Relaxed structures from a DFT study of Al in place of Zn at the 180° domain wall on (10-10) in wurtzite ZnO

They can include metastable forms and reference structures, such as a clean host or a free molecule. Learned potentials proposed many of the starting structures, and made any amorphous part.

The defect with the wall at one place (AlO216Zn215, charge +1), relaxed in r2SCAN+rVV10:
432
Lattice="15.5852 0 0 0 12.9039 0 0.0026 1.6118 25.273" pbc="T T T"
O 2.936 2.331 0.974
Zn 4.963 2.331 0.988
O 8.131 2.331 0.975
Zn 10.157 2.331 0.989
O 13.329 2.331 0.973
Zn 15.356 2.332 0.987
O 2.935 5.557 0.976
Zn 4.963 5.557 0.989
O 8.131 5.557 0.976
Zn 10.158 5.557 0.99
O 13.329 5.557 0.975
Zn 15.356 5.557 0.991
O 2.936 8.782 0.975
Zn 4.963 8.782 0.989
O 8.131 8.783 0.976
Zn 10.157 8.783 0.99
O 13.329 8.782 0.974
Zn 15.356 8.782 0.988
O 2.936 12.009 0.975
Zn 4.963 12.009 0.988
O 8.13 12.009 0.975
Zn 10.157 12.009 0.989
O 13.329 12.009 0.974
Zn 15.355 12.009 0.988
O 0.363 0.719 1.903
Zn 2.338 0.719 1.883
O 5.555 0.718 1.904
Zn 7.53 0.718 1.882
O 10.752 0.718 1.903
Zn 12.727 0.719 1.879
O 0.362 3.943 1.907
Zn 2.338 3.944 1.885
O 5.555 3.943 1.905
Zn 7.53 3.944 1.883
O 10.753 3.943 1.903
Zn 12.728 3.944 1.882
O 0.362 7.171 1.907
Zn 2.338 7.17 1.885
O 5.555 7.17 1.905
Zn 7.531 7.17 1.883
O 10.753 7.17 1.903
Zn 12.728 7.17 1.882
O 0.363 10.396 1.903
Zn 2.339 10.396 1.884
O 5.555 10.396 1.904
Zn 7.53 10.396 1.883
O 10.752 10.396 1.903
Zn 12.727 10.395 1.879
O 2.953 0.717 3.761
Zn 4.924 0.718 3.768
O 8.145 0.717 3.759
Zn 10.114 0.718 3.766
O 13.344 0.718 3.756
Zn 15.313 0.719 3.765
O 2.952 3.942 3.763
Zn 4.922 3.943 3.77
O 8.146 3.943 3.76
Zn 10.116 3.943 3.767
O 13.346 3.943 3.758
Zn 15.316 3.941 3.773
O 2.952 7.17 3.763
Zn 4.923 7.17 3.77
O 8.146 7.17 3.76
Zn 10.116 7.17 3.767
O 13.346 7.17 3.758
Zn 15.315 7.172 3.772
O 2.953 10.395 3.762
Zn 4.924 10.395 3.769
O 8.145 10.395 3.76
Zn 10.114 10.396 3.766
O 13.345 10.395 3.756
Zn 15.313 10.395 3.766
O 0.356 2.326 4.704
Zn 2.326 2.329 4.682
O 5.546 2.33 4.699
Zn 7.517 2.33 4.678
O 10.745 2.329 4.693
Zn 12.714 2.331 4.673
O 0.356 5.556 4.698
Zn 2.325 5.556 4.68
O 5.548 5.556 4.696
Zn 7.518 5.556 4.677
O 10.745 5.556 4.691
Zn 12.715 5.556 4.673
O 0.356 8.787 4.704
Zn 2.327 8.783 4.682
O 5.546 8.783 4.699
Zn 7.517 8.782 4.678
O 10.745 8.784 4.692
Zn 12.714 8.782 4.673
O 0.358 12.008 4.695
Zn 2.329 12.008 4.679
O 5.547 12.008 4.698
Zn 7.518 12.009 4.679
O 10.742 12.009 4.693
Zn 12.71 12.009 4.665
O 8.152 2.327 6.549
O 13.351 2.332 6.544
O 8.151 5.556 6.548
O 13.35 5.556 6.544
O 8.153 8.785 6.549
O 13.351 8.78 6.544
O 8.155 12.008 6.55
O 13.349 12.008 6.536
O 2.952 2.325 6.559
Zn 4.931 2.328 6.569
Zn 10.126 2.328 6.56
Zn 15.324 2.326 6.572
O 2.958 5.556 6.553
Zn 4.935 5.556 6.567
Zn 10.125 5.556 6.558
Zn 15.324 5.556 6.567
O 2.952 8.787 6.559
Zn 4.931 8.783 6.569
Zn 10.127 8.784 6.56
Zn 15.324 8.787 6.571
O 2.95 12.008 6.558
Zn 4.929 12.008 6.566
Zn 10.129 12.008 6.563
Zn 15.319 12.009 6.553
Zn 12.758 0.717 7.44
Zn 12.75 3.945 7.447
Zn 12.75 7.168 7.447
Zn 12.758 10.395 7.44
O 0.322 0.704 7.506
Zn 2.357 0.716 7.465
O 5.528 0.714 7.486
Zn 7.556 0.716 7.455
O 10.738 0.717 7.477
O 0.335 3.941 7.485
Zn 2.363 3.945 7.459
O 5.532 3.941 7.481
Zn 7.559 3.942 7.455
O 10.726 3.943 7.472
O 0.335 7.172 7.484
Zn 2.362 7.167 7.46
O 5.532 7.17 7.481
Zn 7.559 7.17 7.455
O 10.726 7.17 7.472
O 0.322 10.409 7.506
Zn 2.357 10.396 7.464
O 5.528 10.398 7.486
Zn 7.556 10.396 7.455
O 10.738 10.395 7.476
Zn 0.378 0.721 9.449
O 2.392 0.712 9.441
Zn 5.584 0.713 9.443
O 7.607 0.712 9.424
Zn 10.791 0.719 9.43
O 12.838 0.708 9.413
Zn 0.378 3.945 9.441
O 2.402 3.942 9.429
Zn 5.583 3.942 9.44
O 7.609 3.938 9.423
Zn 10.766 3.945 9.428
O 12.796 3.944 9.416
Zn 0.378 7.165 9.441
O 2.402 7.169 9.429
Zn 5.583 7.169 9.439
O 7.61 7.173 9.423
Zn 10.766 7.165 9.428
O 12.796 7.167 9.416
Zn 0.377 10.388 9.448
O 2.392 10.399 9.441
Zn 5.585 10.398 9.443
O 7.607 10.398 9.424
Zn 10.791 10.392 9.429
O 12.838 10.402 9.413
Zn 3.016 2.335 10.327
Zn 8.216 2.326 10.327
Zn 13.394 2.339 10.319
Zn 3.012 5.556 10.331
Zn 8.204 5.555 10.328
O 10.181 5.555 10.349
Zn 13.394 5.555 10.324
Zn 3.017 8.776 10.326
Zn 8.216 8.785 10.327
O 10.197 8.786 10.35
Zn 13.393 8.771 10.319
Zn 3.012 12.007 10.325
Zn 8.23 12.008 10.32
O 10.208 12.007 10.345
Zn 13.393 12.007 10.328
O 4.985 2.326 10.354
O 10.197 2.325 10.35
O 15.371 2.323 10.362
O 4.986 5.556 10.352
O 15.37 5.556 10.361
O 4.985 8.785 10.353
O 15.371 8.788 10.362
O 4.967 12.007 10.369
O 15.436 12.008 10.522
Zn 0.434 2.332 12.209
O 2.392 2.317 12.206
Zn 5.633 2.326 12.213
O 7.599 2.324 12.203
Zn 10.834 2.333 12.211
O 12.815 2.321 12.206
Zn 0.425 5.556 12.221
O 2.392 5.556 12.207
Zn 5.629 5.556 12.214
O 7.597 5.556 12.205
Zn 10.818 5.556 12.21
O 12.791 5.556 12.202
Zn 0.433 8.78 12.209
O 2.392 8.795 12.206
Zn 5.634 8.785 12.213
O 7.6 8.787 12.203
Zn 10.833 8.778 12.211
O 12.815 8.789 12.206
Al 0.433 12.008 12.212
O 2.22 12.008 12.207
Zn 5.666 12.008 12.211
O 7.622 12.007 12.2
Zn 10.824 12.008 12.212
O 12.808 12.008 12.2
Zn 3.028 3.943 13.129
O 4.997 3.937 13.133
Zn 8.224 3.941 13.13
O 10.2 3.94 13.134
Zn 13.409 3.949 13.136
O 15.387 3.922 13.138
Zn 3.028 7.168 13.129
O 4.997 7.174 13.133
Zn 8.224 7.169 13.13
O 10.2 7.171 13.134
Zn 13.409 7.162 13.137
O 15.387 7.19 13.138
Zn 3.032 10.39 13.133
O 4.983 10.41 13.125
Zn 8.242 10.391 13.132
O 10.216 10.393 13.136
Zn 13.406 10.396 13.13
O 15.445 10.54 13.051
O 15.446 13.476 13.051
Zn 3.03 13.623 13.132
O 4.983 13.605 13.125
Zn 8.241 13.624 13.132
O 10.215 13.622 13.136
Zn 13.408 13.619 13.13
Zn 0.436 3.949 15.005
O 2.403 3.941 14.991
Zn 5.629 3.942 14.999
O 7.601 3.941 14.992
Zn 10.815 3.945 15.003
O 12.79 3.944 14.995
Zn 0.436 7.164 15.005
O 2.403 7.172 14.991
Zn 5.629 7.17 14.999
O 7.601 7.172 14.992
Zn 10.815 7.167 15.003
O 12.79 7.168 14.995
Zn 0.434 10.403 15.003
O 2.396 10.404 14.98
Zn 5.634 10.397 14.995
O 7.602 10.397 14.988
Zn 10.832 10.393 15.004
O 12.817 10.396 14.984
Zn 0.435 13.613 15.004
O 2.396 13.613 14.981
Zn 5.633 13.619 14.995
O 7.602 13.619 14.988
Zn 10.833 13.623 15.004
O 12.817 13.621 14.984
Zn 3.03 2.328 15.923
O 4.999 2.325 15.918
Zn 8.225 2.328 15.927
O 10.2 2.326 15.927
Zn 13.411 2.338 15.933
O 15.387 2.316 15.897
Zn 3.031 5.557 15.925
O 5.001 5.556 15.922
Zn 8.217 5.556 15.928
O 10.191 5.556 15.929
Zn 13.409 5.556 15.934
O 15.384 5.556 15.923
Zn 3.03 8.785 15.924
O 4.999 8.788 15.918
Zn 8.225 8.784 15.928
O 10.2 8.786 15.927
Zn 13.411 8.774 15.934
O 15.387 8.797 15.897
Zn 3.035 12.008 15.934
O 5.001 12.008 15.92
Zn 8.232 12.008 15.926
O 10.208 12.008 15.925
Zn 13.411 12.008 15.941
O 15.386 12.008 15.914
Zn 0.422 2.328 17.781
O 2.394 2.327 17.776
Zn 5.622 2.33 17.789
O 7.594 2.329 17.784
Zn 10.813 2.331 17.798
O 12.789 2.329 17.786
Zn 0.426 5.557 17.794
O 2.397 5.557 17.781
Zn 5.619 5.556 17.793
O 7.591 5.557 17.787
Zn 10.811 5.556 17.797
O 12.785 5.556 17.79
Zn 0.422 8.786 17.781
O 2.394 8.787 17.776
Zn 5.622 8.784 17.789
O 7.594 8.783 17.784
Zn 10.813 8.782 17.799
O 12.788 8.784 17.786
Zn 0.424 12.009 17.794
O 2.395 12.008 17.782
Zn 5.626 12.009 17.792
O 7.598 12.008 17.782
Zn 10.811 12.008 17.801
O 12.786 12.008 17.79
Zn 3.02 3.941 18.715
O 4.991 3.941 18.714
Zn 8.215 3.943 18.722
O 10.188 3.943 18.722
Zn 13.409 3.944 18.725
O 15.383 3.939 18.708
Zn 3.02 7.172 18.716
O 4.992 7.172 18.714
Zn 8.215 7.17 18.722
O 10.188 7.17 18.722
Zn 13.409 7.169 18.725
O 15.382 7.175 18.708
Zn 3.022 10.395 18.721
O 4.994 10.397 18.715
Zn 8.216 10.395 18.723
O 10.189 10.395 18.723
Zn 13.409 10.395 18.728
O 15.382 10.395 18.711
Zn 3.022 13.622 18.72
O 4.994 13.62 18.715
Zn 8.216 13.622 18.723
O 10.189 13.622 18.723
Zn 13.409 13.622 18.727
O 15.381 13.622 18.711
Zn 0.418 3.942 20.582
O 2.391 3.943 20.574
Zn 5.612 3.943 20.585
O 7.586 3.943 20.58
Zn 10.808 3.944 20.591
O 12.782 3.943 20.581
Zn 0.418 7.171 20.581
O 2.391 7.171 20.574
Zn 5.613 7.17 20.585
O 7.585 7.17 20.58
Zn 10.808 7.17 20.591
O 12.782 7.17 20.581
Zn 0.418 10.395 20.584
O 2.391 10.396 20.576
Zn 5.614 10.395 20.587
O 7.587 10.396 20.58
Zn 10.808 10.395 20.593
O 12.782 10.395 20.583
Zn 0.418 13.622 20.584
O 2.391 13.621 20.576
Zn 5.614 13.622 20.586
O 7.587 13.621 20.58
Zn 10.808 13.622 20.593
O 12.782 13.622 20.583
Zn 3.019 2.331 21.506
O 4.988 2.33 21.512
Zn 8.214 2.331 21.509
O 10.184 2.331 21.516
Zn 13.41 2.331 21.511
O 15.379 2.331 21.51
Zn 3.018 5.557 21.504
O 4.988 5.557 21.51
Zn 8.214 5.557 21.509
O 10.183 5.557 21.516
Zn 13.41 5.557 21.509
O 15.38 5.557 21.506
Zn 3.019 8.782 21.507
O 4.988 8.783 21.512
Zn 8.214 8.782 21.51
O 10.184 8.782 21.517
Zn 13.41 8.782 21.512
O 15.38 8.782 21.51
Zn 3.02 12.009 21.507
O 4.989 12.008 21.512
Zn 8.214 12.008 21.51
O 10.184 12.009 21.516
Zn 13.41 12.008 21.511
O 15.38 12.009 21.509
Zn 0.409 2.331 23.387
O 2.384 2.331 23.369
Zn 5.602 2.331 23.388
O 7.578 2.33 23.371
Zn 10.798 2.331 23.391
O 12.774 2.331 23.372
Zn 0.408 5.557 23.384
O 2.384 5.557 23.367
Zn 5.602 5.557 23.387
O 7.578 5.557 23.371
Zn 10.799 5.556 23.391
O 12.775 5.557 23.371
Zn 0.409 8.781 23.387
O 2.384 8.782 23.369
Zn 5.602 8.782 23.389
O 7.578 8.782 23.372
Zn 10.799 8.782 23.392
O 12.775 8.782 23.373
Zn 0.409 12.008 23.386
O 2.384 12.008 23.369
Zn 5.602 12.008 23.388
O 7.578 12.008 23.372
Zn 10.798 12.008 23.392
O 12.774 12.008 23.373
Zn 2.977 3.945 24.283
O 5.003 3.944 24.298
Zn 8.172 3.944 24.285
O 10.199 3.944 24.3
Zn 13.37 3.944 24.284
O 15.396 3.944 24.297
Zn 2.977 7.169 24.285
O 5.003 7.169 24.299
Zn 8.172 7.169 24.285
O 10.199 7.169 24.301
Zn 13.37 7.169 24.286
O 15.397 7.169 24.3
Zn 2.977 10.395 24.284
O 5.003 10.395 24.299
Zn 8.172 10.395 24.285
O 10.199 10.395 24.3
Zn 13.37 10.395 24.285
O 15.396 10.395 24.298
Zn 2.978 13.621 24.284
O 5.004 13.621 24.298
Zn 8.172 13.621 24.285
O 10.198 13.622 24.3
Zn 13.369 13.621 24.285
O 15.396 13.622 24.297

The defect with the wall at one place (AlO216Zn215, charge +1), relaxed in r2SCAN+rVV10:
432
Lattice="15.5852 0 0 0 12.9039 0 0.0026 1.6118 25.273" pbc="T T T"
O 2.939 2.332 0.975
Zn 4.966 2.332 0.986
O 8.135 2.332 0.973
Zn 10.162 2.332 0.988
O 13.332 2.332 0.975
Zn 15.358 2.332 0.989
O 2.939 5.558 0.977
Zn 4.966 5.557 0.987
O 8.136 5.557 0.974
Zn 10.163 5.557 0.989
O 13.333 5.558 0.977
Zn 15.359 5.558 0.993
O 2.939 8.784 0.976
Zn 4.966 8.783 0.986
O 8.135 8.783 0.974
Zn 10.162 8.783 0.989
O 13.332 8.784 0.976
Zn 15.359 8.784 0.99
O 2.94 12.01 0.976
Zn 4.967 12.009 0.986
O 8.135 12.009 0.974
Zn 10.161 12.009 0.988
O 13.332 12.009 0.976
Zn 15.358 12.01 0.989
O 0.366 0.719 1.906
Zn 2.342 0.719 1.885
O 5.56 0.719 1.901
Zn 7.536 0.719 1.881
O 10.756 0.718 1.902
Zn 12.732 0.719 1.883
O 0.366 3.943 1.91
Zn 2.341 3.944 1.886
O 5.56 3.944 1.901
Zn 7.536 3.944 1.882
O 10.758 3.944 1.902
Zn 12.733 3.944 1.886
O 0.366 7.172 1.91
Zn 2.342 7.171 1.886
O 5.56 7.17 1.901
Zn 7.536 7.17 1.882
O 10.758 7.17 1.902
Zn 12.734 7.171 1.886
O 0.366 10.397 1.907
Zn 2.342 10.397 1.886
O 5.56 10.396 1.901
Zn 7.536 10.396 1.882
O 10.756 10.396 1.902
Zn 12.732 10.396 1.884
O 2.956 0.718 3.763
Zn 4.926 0.719 3.763
O 8.151 0.719 3.757
Zn 10.121 0.719 3.764
O 13.349 0.718 3.76
Zn 15.317 0.718 3.768
O 2.956 3.942 3.763
Zn 4.927 3.945 3.764
O 8.153 3.945 3.757
Zn 10.123 3.945 3.765
O 13.351 3.943 3.761
Zn 15.32 3.94 3.775
O 2.957 7.173 3.763
Zn 4.927 7.17 3.764
O 8.153 7.17 3.757
Zn 10.123 7.171 3.765
O 13.35 7.172 3.762
Zn 15.32 7.175 3.775
O 2.956 10.397 3.764
Zn 4.926 10.396 3.763
O 8.151 10.396 3.758
Zn 10.121 10.396 3.764
O 13.348 10.397 3.76
Zn 15.317 10.397 3.769
O 0.361 2.325 4.71
Zn 2.334 2.33 4.689
O 5.553 2.331 4.694
Zn 7.526 2.333 4.68
O 10.752 2.331 4.693
Zn 12.724 2.331 4.684
O 0.361 5.558 4.7
Zn 2.333 5.558 4.684
O 5.555 5.557 4.692
Zn 7.529 5.557 4.682
O 10.752 5.557 4.693
Zn 12.725 5.558 4.682
O 0.361 8.79 4.71
Zn 2.333 8.785 4.688
O 5.553 8.783 4.694
Zn 7.527 8.782 4.68
O 10.751 8.784 4.693
Zn 12.724 8.784 4.685
O 0.361 12.01 4.704
Zn 2.334 12.01 4.687
O 5.553 12.009 4.692
Zn 7.526 12.01 4.679
O 10.747 12.01 4.694
Zn 12.719 12.01 4.68
O 2.954 2.326 6.563
Zn 4.93 2.334 6.553
O 8.147 2.331 6.55
Zn 10.12 2.332 6.551
O 13.352 2.327 6.555
Zn 15.324 2.319 6.572
O 2.958 5.557 6.554
Zn 4.932 5.557 6.553
O 8.152 5.557 6.552
Zn 10.125 5.557 6.553
O 13.35 5.557 6.552
Zn 15.322 5.557 6.561
O 2.954 8.788 6.563
Zn 4.929 8.78 6.553
O 8.147 8.783 6.551
Zn 10.12 8.782 6.552
O 13.352 8.787 6.555
Zn 15.324 8.795 6.572
O 2.954 12.009 6.563
Zn 4.929 12.009 6.551
O 8.143 12.009 6.552
Zn 10.115 12.009 6.553
O 13.345 12.009 6.551
Zn 15.314 12.009 6.557
O 0.36 0.7 7.528
Zn 2.331 0.718 7.479
O 5.541 0.718 7.491
Zn 7.514 0.72 7.467
O 10.742 0.718 7.487
Zn 12.707 0.718 7.464
O 0.36 3.94 7.495
Zn 2.328 3.947 7.473
O 5.551 3.944 7.489
Zn 7.522 3.945 7.471
O 10.748 3.942 7.485
Zn 12.717 3.944 7.466
O 0.36 7.175 7.495
Zn 2.329 7.167 7.473
O 5.551 7.17 7.489
Zn 7.521 7.169 7.471
O 10.748 7.172 7.485
Zn 12.717 7.171 7.466
O 0.36 10.415 7.528
Zn 2.331 10.397 7.479
O 5.541 10.396 7.491
Zn 7.514 10.394 7.467
O 10.742 10.397 7.487
Zn 12.707 10.397 7.464
O 8.145 0.721 9.337
O 13.351 0.711 9.335
O 2.96 3.945 9.346
O 8.156 3.943 9.341
O 13.355 3.943 9.335
O 2.96 7.168 9.345
O 8.156 7.171 9.34
O 13.355 7.17 9.336
O 8.145 10.393 9.337
O 13.351 10.402 9.336
O 2.944 0.707 9.371
Zn 4.937 0.721 9.358
Zn 10.118 0.725 9.352
Zn 15.311 0.715 9.376
Zn 4.939 3.947 9.357
Zn 10.131 3.944 9.354
Zn 15.327 3.944 9.36
Zn 4.939 7.166 9.357
Zn 10.13 7.17 9.353
Zn 15.327 7.169 9.361
O 2.944 10.405 9.371
Zn 4.937 10.393 9.358
Zn 10.118 10.389 9.352
Zn 15.311 10.397 9.376
Zn 7.555 2.334 10.249
Zn 12.758 2.332 10.236
Zn 12.757 5.557 10.241
Zn 7.555 8.78 10.249
Zn 12.757 8.781 10.236
Zn 7.56 12.009 10.24
Zn 12.721 12.009 10.224
O 0.337 2.32 10.278
Zn 2.366 2.345 10.256
O 5.525 2.33 10.274
O 10.739 2.33 10.268
O 0.337 5.557 10.279
Zn 2.364 5.557 10.256
O 5.537 5.556 10.274
Zn 7.564 5.557 10.251
O 10.734 5.557 10.265
O 0.337 8.793 10.279
Zn 2.367 8.767 10.256
O 5.525 8.783 10.274
O 10.738 8.784 10.268
Zn 2.387 12.008 10.26
O 5.521 12.008 10.277
O 10.711 12.009 10.265
O 0.274 12.009 10.448
Zn 0.377 2.327 12.232
O 2.395 2.317 12.224
Zn 5.583 2.329 12.234
O 7.604 2.326 12.213
Zn 10.792 2.332 12.225
O 12.838 2.321 12.204
Zn 0.374 5.555 12.239
O 2.399 5.555 12.221
Zn 5.584 5.555 12.235
O 7.61 5.556 12.215
Zn 10.775 5.555 12.224
O 12.807 5.556 12.207
Zn 0.377 8.784 12.232
O 2.396 8.794 12.224
Zn 5.584 8.782 12.234
O 7.604 8.785 12.213
Zn 10.791 8.778 12.225
O 12.837 8.79 12.204
Al 0.439 12.008 12.222
Zn 5.623 12.007 12.236
O 7.63 12.008 12.206
Zn 10.771 12.008 12.222
O 12.814 12.008 12.188
O 2.24 12.007 12.27
O 15.435 10.544 13.044
O 15.435 13.471 13.044
Zn 3.011 3.943 13.125
O 4.982 3.939 13.141
Zn 8.213 3.941 13.12
O 10.191 3.939 13.136
Zn 13.393 3.947 13.124
O 15.375 3.922 13.144
Zn 3.011 7.167 13.125
O 4.982 7.172 13.141
Zn 8.213 7.17 13.12
O 10.191 7.172 13.136
Zn 13.393 7.164 13.124
O 15.375 7.189 13.143
Zn 3.026 10.378 13.147
O 4.975 10.409 13.134
Zn 8.227 10.39 13.119
O 10.203 10.392 13.138
Zn 13.392 10.405 13.107
Zn 3.024 13.635 13.145
O 4.974 13.606 13.134
Zn 8.227 13.625 13.119
O 10.203 13.623 13.138
Zn 13.394 13.61 13.107
Zn 0.433 3.948 15.012
O 2.397 3.941 14.995
Zn 5.629 3.942 15.007
O 7.597 3.94 14.991
Zn 10.814 3.944 15.007
O 12.785 3.944 14.992
Zn 0.433 7.163 15.012
O 2.397 7.171 14.995
Zn 5.629 7.169 15.007
O 7.597 7.171 14.991
Zn 10.813 7.167 15.007
O 12.785 7.167 14.992
Zn 0.427 10.403 15.005
O 2.387 10.4 14.994
Zn 5.636 10.397 15.007
O 7.601 10.397 14.986
Zn 10.833 10.393 15.005
O 12.815 10.396 14.974
Zn 0.428 13.612 15.006
O 2.388 13.615 14.994
Zn 5.636 13.619 15.006
O 7.6 13.617 14.986
Zn 10.834 13.622 15.005
O 12.815 13.62 14.974
Zn 3.025 2.331 15.929
O 4.994 2.324 15.92
Zn 8.222 2.327 15.923
O 10.197 2.325 15.925
Zn 13.404 2.335 15.925
O 15.382 2.315 15.897
Zn 3.026 5.556 15.926
O 4.997 5.556 15.924
Zn 8.213 5.555 15.925
O 10.187 5.556 15.928
Zn 13.404 5.556 15.929
O 15.379 5.556 15.925
Zn 3.025 8.78 15.929
O 4.994 8.787 15.92
Zn 8.222 8.783 15.924
O 10.197 8.786 15.925
Zn 13.404 8.776 15.926
O 15.381 8.797 15.897
Zn 3.029 12.008 15.938
O 4.995 12.008 15.922
Zn 8.231 12.008 15.922
O 10.207 12.008 15.922
Zn 13.404 12.008 15.932
O 15.38 12.008 15.912
Zn 0.418 2.327 17.782
O 2.389 2.327 17.781
Zn 5.62 2.329 17.791
O 7.592 2.328 17.782
Zn 10.812 2.33 17.797
O 12.786 2.328 17.782
Zn 0.423 5.556 17.796
O 2.393 5.556 17.783
Zn 5.617 5.556 17.795
O 7.589 5.556 17.785
Zn 10.809 5.555 17.797
O 12.783 5.556 17.787
Zn 0.418 8.785 17.782
O 2.389 8.784 17.782
Zn 5.62 8.783 17.792
O 7.592 8.783 17.782
Zn 10.812 8.781 17.797
O 12.786 8.783 17.782
Zn 0.42 12.008 17.793
O 2.39 12.008 17.786
Zn 5.624 12.008 17.793
O 7.596 12.007 17.779
Zn 10.81 12.007 17.799
O 12.784 12.007 17.785
Zn 3.017 3.941 18.718
O 4.989 3.94 18.715
Zn 8.212 3.942 18.72
O 10.186 3.942 18.721
Zn 13.406 3.942 18.721
O 15.38 3.938 18.709
Zn 3.017 7.17 18.719
O 4.989 7.171 18.715
Zn 8.213 7.169 18.72
O 10.186 7.169 18.721
Zn 13.406 7.169 18.722
O 15.379 7.174 18.709
Zn 3.019 10.394 18.723
O 4.991 10.396 18.715
Zn 8.214 10.394 18.72
O 10.187 10.394 18.721
Zn 13.406 10.394 18.724
O 15.379 10.394 18.711
Zn 3.019 13.622 18.723
O 4.991 13.62 18.715
Zn 8.214 13.621 18.72
O 10.187 13.621 18.721
Zn 13.406 13.621 18.724
O 15.379 13.621 18.711
Zn 0.417 3.941 20.582
O 2.389 3.942 20.577
Zn 5.612 3.942 20.586
O 7.585 3.942 20.579
Zn 10.808 3.943 20.59
O 12.782 3.942 20.58
Zn 0.417 7.171 20.582
O 2.389 7.17 20.577
Zn 5.612 7.169 20.586
O 7.585 7.169 20.579
Zn 10.808 7.168 20.59
O 12.781 7.169 20.58
Zn 0.417 10.394 20.584
O 2.39 10.395 20.579
Zn 5.613 10.394 20.587
O 7.586 10.395 20.579
Zn 10.807 10.394 20.591
O 12.781 10.395 20.581
Zn 0.417 13.621 20.584
O 2.39 13.621 20.579
Zn 5.613 13.621 20.586
O 7.586 13.62 20.578
Zn 10.807 13.62 20.591
O 12.781 13.62 20.581
Zn 3.019 2.33 21.508
O 4.988 2.329 21.511
Zn 8.214 2.33 21.508
O 10.184 2.33 21.515
Zn 13.409 2.33 21.51
O 15.379 2.33 21.51
Zn 3.018 5.556 21.506
O 4.987 5.556 21.51
Zn 8.214 5.556 21.507
O 10.184 5.556 21.514
Zn 13.41 5.556 21.508
O 15.38 5.556 21.507
Zn 3.018 8.781 21.509
O 4.988 8.782 21.512
Zn 8.214 8.781 21.508
O 10.184 8.781 21.515
Zn 13.409 8.781 21.51
O 15.379 8.782 21.512
Zn 3.019 12.008 21.508
O 4.988 12.008 21.511
Zn 8.214 12.007 21.508
O 10.184 12.007 21.515
Zn 13.41 12.008 21.51
O 15.379 12.008 21.51
Zn 0.41 2.33 23.387
O 2.385 2.33 23.371
Zn 5.604 2.33 23.387
O 7.58 2.33 23.37
Zn 10.8 2.33 23.39
O 12.776 2.33 23.372
Zn 0.409 5.557 23.385
O 2.384 5.556 23.369
Zn 5.604 5.556 23.386
O 7.58 5.556 23.37
Zn 10.801 5.556 23.389
O 12.778 5.556 23.371
Zn 0.409 8.781 23.388
O 2.385 8.782 23.371
Zn 5.604 8.781 23.387
O 7.58 8.781 23.371
Zn 10.801 8.781 23.39
O 12.777 8.781 23.373
Zn 0.409 12.008 23.386
O 2.385 12.008 23.371
Zn 5.604 12.008 23.387
O 7.58 12.007 23.371
Zn 10.8 12.007 23.39
O 12.777 12.007 23.373
Zn 2.978 3.944 24.284
O 5.005 3.943 24.296
Zn 8.175 3.943 24.283
O 10.202 3.943 24.299
Zn 13.371 3.943 24.286
O 15.398 3.944 24.299
Zn 2.978 7.168 24.286
O 5.004 7.168 24.297
Zn 8.176 7.168 24.284
O 10.202 7.168 24.299
Zn 13.372 7.168 24.288
O 15.399 7.168 24.302
Zn 2.978 10.395 24.285
O 5.005 10.395 24.297
Zn 8.175 10.394 24.284
O 10.201 10.394 24.299
Zn 13.372 10.395 24.287
O 15.398 10.395 24.3
Zn 2.978 13.621 24.285
O 5.005 13.621 24.297
Zn 8.175 13.621 24.283
O 10.201 13.621 24.299
Zn 13.371 13.621 24.286
O 15.397 13.621 24.299
